Relaxed surfaces of InTi3 (P63/mmc)

Miller indices refer to the conventional cell with roughly a = 5.9 Å, c = 4.8 Å. A slab's termination, or an adsorbate's site, needn't be the most stable one. Unless it was free, the lattice is the bulk crystal's, which may come from another functional.

A (0001) slab (6 In and 18 Ti atoms), relaxed in r2SCAN:
24
Lattice="5.9001 0 0 -2.95 5.1096 0 0 0 26.6267" pbc="T T F"
In 0 3.406 7.194
Ti 1.492 0.862 7.452
Ti 4.408 0.862 7.452
Ti 2.95 3.387 7.452
Ti 0 1.688 9.669
Ti -1.489 4.266 9.669
Ti 1.489 4.266 9.669
In 2.95 1.703 9.795
In 0 3.406 12.088
Ti 1.46 0.843 12.155
Ti 4.44 0.843 12.155
Ti 2.95 3.423 12.155
Ti 0 1.686 14.472
In 2.95 1.703 14.539
Ti -1.49 4.266 14.472
Ti 1.49 4.266 14.472
In 0 3.406 16.832
Ti 1.461 0.844 16.957
Ti 4.439 0.844 16.957
Ti 2.95 3.422 16.957
Ti 0 1.723 19.175
Ti -1.458 4.248 19.175
Ti 1.458 4.248 19.175
In 2.95 1.703 19.433

A (10-10) slab (6 In and 18 Ti atoms), relaxed in r2SCAN:
24
Lattice="4.7707 0 0 0 5.9001 0 0 0 28.3257" pbc="T T F"
In 3.578 0 7.289
Ti 3.578 2.95 7.408
Ti 1.193 1.528 8.23
Ti 1.193 4.372 8.23
Ti 3.578 1.508 9.909
Ti 3.578 4.393 9.909
In 1.193 0 10.735
Ti 1.193 2.95 10.753
Ti 3.578 0 12.467
In 3.578 2.95 12.474
Ti 1.193 1.459 13.311
Ti 1.193 4.441 13.311
Ti 3.578 1.459 15.015
Ti 3.578 4.441 15.015
Ti 1.193 0 15.859
In 1.193 2.95 15.851
In 3.578 0 17.591
Ti 3.578 2.95 17.573
Ti 1.193 1.508 18.417
Ti 1.193 4.393 18.417
Ti 3.578 1.528 20.095
Ti 3.578 4.372 20.095
Ti 1.193 2.95 20.917
In 1.193 0 21.037

A (20-21) slab (10 In and 30 Ti atoms), relaxed in r2SCAN:
40
Lattice="5.9001 0 0 2.95 10.8234 0 0 0 24.1047" pbc="T T F"
In 2.95 0.321 7.261
Ti 5.9 0.256 7.446
Ti 4.47 5.673 7.485
Ti 7.33 5.673 7.485
In 2.95 8.155 7.593
Ti 1.393 2.73 7.803
Ti 4.507 2.73 7.803
Ti 5.9 8.12 7.88
In 2.95 4.452 9.616
Ti 5.9 4.488 9.593
Ti 4.408 9.876 9.563
Ti 7.392 9.876 9.563
Ti 2.95 1.556 9.976
In 5.9 1.559 10.032
Ti 4.404 6.956 9.974
Ti 7.396 6.956 9.974
Ti 5.9 8.658 11.806
Ti 1.509 3.253 11.868
Ti 4.391 3.253 11.868
In 2.95 8.664 11.854
Ti 1.509 0.334 12.236
Ti 4.391 0.334 12.236
In 5.9 5.746 12.25
Ti 2.95 5.752 12.299
Ti 2.95 2.031 14.129
In 5.9 2.027 14.073
Ti 4.446 7.454 14.131
Ti 7.354 7.454 14.131
Ti 1.458 4.534 14.542
Ti 4.442 4.534 14.542
Ti 2.95 9.922 14.512
In 5.9 9.958 14.488
Ti 2.95 6.29 16.225
Ti 1.393 0.856 16.302
Ti 4.507 0.856 16.302
In 5.9 6.255 16.512
Ti 4.38 8.737 16.619
Ti 7.42 8.737 16.619
Ti 5.9 3.331 16.658
In 2.95 3.266 16.843

A (30-31) slab (14 In and 42 Ti atoms), relaxed in r2SCAN:
56
Lattice="5.9001 0 0 2.95 15.1968 0 0 0 25.1263" pbc="T T F"
In 5.9 2.268 7.304
Ti 4.435 14.967 7.506
Ti 7.365 14.967 7.506
Ti 2.95 2.083 7.66
In 2.95 9.655 7.983
Ti 5.9 9.593 8.2
Ti 4.506 12.103 8.229
Ti 7.294 12.103 8.229
In 5.9 6.679 8.77
Ti 2.95 6.789 8.942
Ti 1.496 4.132 9.035
Ti 4.404 4.132 9.035
In 2.95 14.026 9.798
Ti 5.9 14.1 9.762
Ti 1.423 1.351 9.85
Ti 4.477 1.351 9.85
Ti 4.431 8.685 10.424
Ti 7.369 8.685 10.424
Ti 2.95 11.215 10.541
In 5.9 11.238 10.586
Ti 1.503 5.853 11.256
Ti 4.397 5.853 11.256
Ti 2.95 3.278 11.36
In 5.9 3.337 11.426
Ti 4.397 13.168 12.183
Ti 7.403 13.168 12.183
In 2.95 0.497 12.268
Ti 5.9 0.495 12.293
Ti 2.95 7.83 12.834
In 5.9 7.828 12.858
Ti 4.397 10.353 12.944
Ti 7.403 10.353 12.944
In 2.95 4.988 13.7
Ti 5.9 5.047 13.766
Ti 1.447 2.471 13.87
Ti 4.453 2.471 13.87
In 5.9 12.283 14.54
Ti 2.95 12.307 14.585
Ti 4.431 14.836 14.703
Ti 7.369 14.836 14.703
Ti 1.527 6.974 15.276
Ti 4.373 6.974 15.276
In 2.95 9.495 15.328
Ti 5.9 9.422 15.365
Ti 1.454 4.193 16.091
Ti 4.446 4.193 16.091
Ti 5.9 1.536 16.185
In 2.95 1.645 16.356
Ti 4.506 11.419 16.897
Ti 7.294 11.419 16.897
Ti 5.9 13.928 16.927
In 2.95 13.867 17.143
Ti 5.9 6.242 17.467
Ti 4.435 8.555 17.62
Ti 7.365 8.555 17.62
In 2.95 6.057 17.823
